Relaxed structures: Fm-3m CsF(100) on P3121 BaZnO2(01-12)

4 cells of CsF(100) on 1 of BaZnO2(01-12), with [001] along [2-1-10]; the film is strained by +2.2% and −1.5% in the plane and +0.1% along its normal. The learned potential PET-MAD placed the film on the substrate, for up to three pairs of terminations. DFT then relaxed up to 6 Å on each side of the interface, with the rest of the substrate held and the rest of the film rigid, and the same atoms of each slab alone.

The interface (21 Ba, 28 Cs, 28 F, 42 O and 21 Zn atoms), relaxed in r2SCAN+rVV10:
140
Lattice="5.8628 0 0 0 12.1664 0 0 0 53.76" pbc="T T F"
O 5.494 4.646 7.424
O 2.184 8.601 7.745
Ba 0.951 2.705 8.212
Ba 0.938 6.504 8.323
O 4.271 2.102 8.513
Zn 3.776 8.876 8.504
Zn 4.161 4.153 8.59
Ba 0.9 10.531 8.554
Zn 3.622 0.426 8.738
O 4.136 10.837 8.707
O 2.493 4.559 9.411
O 5.131 8.227 9.591
O 1.939 0.644 9.794
O 5.36 4.191 10.431
Zn 1.229 4.691 10.987
O 1.283 10.137 11.125
Ba 3.809 2.365 11.23
Ba 3.975 6.27 11.218
Zn 0.51 8.388 11.194
O 1.332 6.688 11.33
Ba 3.903 10.457 11.351
Zn 1.193 12.135 11.424
O 5.353 0.359 12.193
O 2.119 3.97 12.529
O 5.044 8.648 12.727
O 2.423 0.03 13.061
Zn 4.147 0.458 13.784
O 4.259 5.894 13.877
Ba 1.014 2.089 14.046
Zn 3.432 4.169 14.011
Ba 1.014 6.25 13.976
Ba 0.904 10.252 14.011
O 4.259 2.444 14.144
Zn 4.147 7.881 14.238
O 2.423 8.308 14.96
O 5.044 11.857 15.295
O 2.112 4.41 15.524
O 5.354 7.959 15.858
Zn 1.215 8.387 16.58
O 1.328 1.656 16.674
Ba 3.945 2.012 16.773
Ba 3.836 6.015 16.807
Ba 3.945 10.017 16.842
Zn 0.501 12.098 16.807
O 1.328 10.373 16.941
Zn 1.215 3.643 17.035
O 5.354 4.071 17.757
O 2.112 7.619 18.091
O 5.044 0.172 18.32
O 2.423 3.721 18.654
Zn 4.147 4.149 19.377
O 4.259 9.585 19.47
Ba 0.904 1.777 19.604
Ba 1.014 5.78 19.639
Zn 3.432 7.86 19.604
Ba 1.014 9.941 19.569
O 4.259 6.135 19.738
Zn 4.147 11.572 19.831
O 2.423 11.999 20.553
O 5.044 3.382 20.888
O 2.133 8.093 21.09
O 5.355 11.665 21.428
Zn 1.194 12.061 22.205
Ba 3.92 1.525 22.315
O 1.293 5.382 22.281
Zn 0.514 3.628 22.389
Ba 3.953 5.758 22.353
Ba 3.778 9.734 22.443
O 1.306 1.892 22.518
Zn 1.199 7.451 22.608
O 5.315 7.828 23.222
O 1.959 11.312 23.794
O 5.093 3.82 23.955
O 2.447 7.58 24.193
O 4.123 1.168 24.984
Ba 1.003 5.548 25.04
Zn 4.19 7.877 24.953
Zn 3.787 3.123 25.066
Zn 3.422 11.575 25.125
Ba 0.873 1.459 25.151
O 4.261 9.912 25.384
Ba 0.954 9.377 25.577
O 2.201 3.494 25.847
O 5.328 7.126 26.238
F 2.02 11.767 26.765
F 5.816 2.257 28.157
Cs 3.476 8.225 28.239
Cs 5.277 11.665 28.215
F 0.73 9.225 28.338
Cs 2.849 2.532 28.405
Cs 5.775 5.229 28.411
F 2.815 5.461 28.685
Cs 0.209 8.553 31.191
F 5.768 11.637 31.24
Cs 5.855 2.471 31.304
F 3.154 8.614 31.341
F 2.926 2.352 31.407
F 0.01 5.516 31.358
Cs 2.951 5.541 31.445
Cs 2.852 11.539 31.393
F 0.034 2.464 34.309
Cs 2.966 2.464 34.309
Cs 0.034 5.505 34.309
F 2.966 5.505 34.309
F 0.034 8.547 34.309
Cs 2.966 8.547 34.309
Cs 0.034 11.588 34.309
F 2.966 11.588 34.309
Cs 0.034 2.464 37.288
F 2.966 2.464 37.288
F 0.034 5.505 37.288
Cs 2.966 5.505 37.288
Cs 0.034 8.547 37.288
F 2.966 8.547 37.288
F 0.034 11.588 37.288
Cs 2.966 11.588 37.288
F 0.034 2.464 40.267
Cs 2.966 2.464 40.267
Cs 0.034 5.505 40.267
F 2.966 5.505 40.267
F 0.034 8.547 40.267
Cs 2.966 8.547 40.267
Cs 0.034 11.588 40.267
F 2.966 11.588 40.267
Cs 0.043 2.472 43.253
F 2.964 2.466 43.313
F 0.033 5.507 43.313
Cs 2.974 5.513 43.253
F 2.964 8.549 43.313
Cs 0.043 8.555 43.253
F 0.033 11.59 43.313
Cs 2.974 11.597 43.253
F 0.031 2.461 46.15
F 2.962 5.503 46.15
F 0.031 8.544 46.15
F 2.962 11.586 46.15
Cs 2.965 2.464 46.258
Cs 0.033 5.505 46.258
Cs 2.965 8.547 46.258
Cs 0.033 11.588 46.258

The strained slab of Fm-3m CsF(100) alone (28 Cs and 28 F atoms), relaxed in r2SCAN+rVV10:
56
Lattice="5.8628 0 0 0 12.1664 0 0 0 32" pbc="T T F"
Cs 2.977 2.467 7.014
Cs 0.043 5.507 7.021
Cs 2.973 8.553 7.016
Cs 0.046 11.602 7.013
F 0.043 2.459 7.124
F 2.968 5.504 7.131
F 0.034 8.549 7.119
F 2.97 11.593 7.126
Cs 0.052 2.485 10.042
F 2.978 2.483 9.971
F 0.042 5.53 9.975
Cs 2.979 5.525 10.038
Cs 0.06 8.57 10.043
F 2.984 8.567 9.973
F 0.041 11.611 9.975
Cs 2.978 11.603 10.04
F 0.062 2.476 13.037
Cs 2.994 2.476 13.037
Cs 0.062 5.518 13.037
F 2.994 5.518 13.037
F 0.062 8.559 13.037
Cs 2.994 8.559 13.037
Cs 0.062 11.601 13.037
F 2.994 11.601 13.037
Cs 0.062 2.476 16.017
F 2.994 2.476 16.017
F 0.062 5.518 16.017
Cs 2.994 5.518 16.017
Cs 0.062 8.559 16.017
F 2.994 8.559 16.017
F 0.062 11.601 16.017
Cs 2.994 11.601 16.017
F 0.062 2.476 18.996
Cs 2.994 2.476 18.996
Cs 0.062 5.518 18.996
F 2.994 5.518 18.996
F 0.062 8.559 18.996
Cs 2.994 8.559 18.996
Cs 0.062 11.601 18.996
F 2.994 11.601 18.996
Cs 0.071 2.484 21.982
F 2.992 2.478 22.042
F 0.061 5.52 22.042
Cs 3.002 5.526 21.982
Cs 0.071 8.568 21.982
F 2.992 8.561 22.042
F 0.061 11.603 22.042
Cs 3.002 11.609 21.982
F 0.059 2.474 24.879
F 2.99 5.516 24.879
F 0.059 8.557 24.879
F 2.99 11.599 24.879
Cs 2.993 2.476 24.987
Cs 0.061 5.518 24.987
Cs 2.993 8.559 24.987
Cs 0.061 11.601 24.987
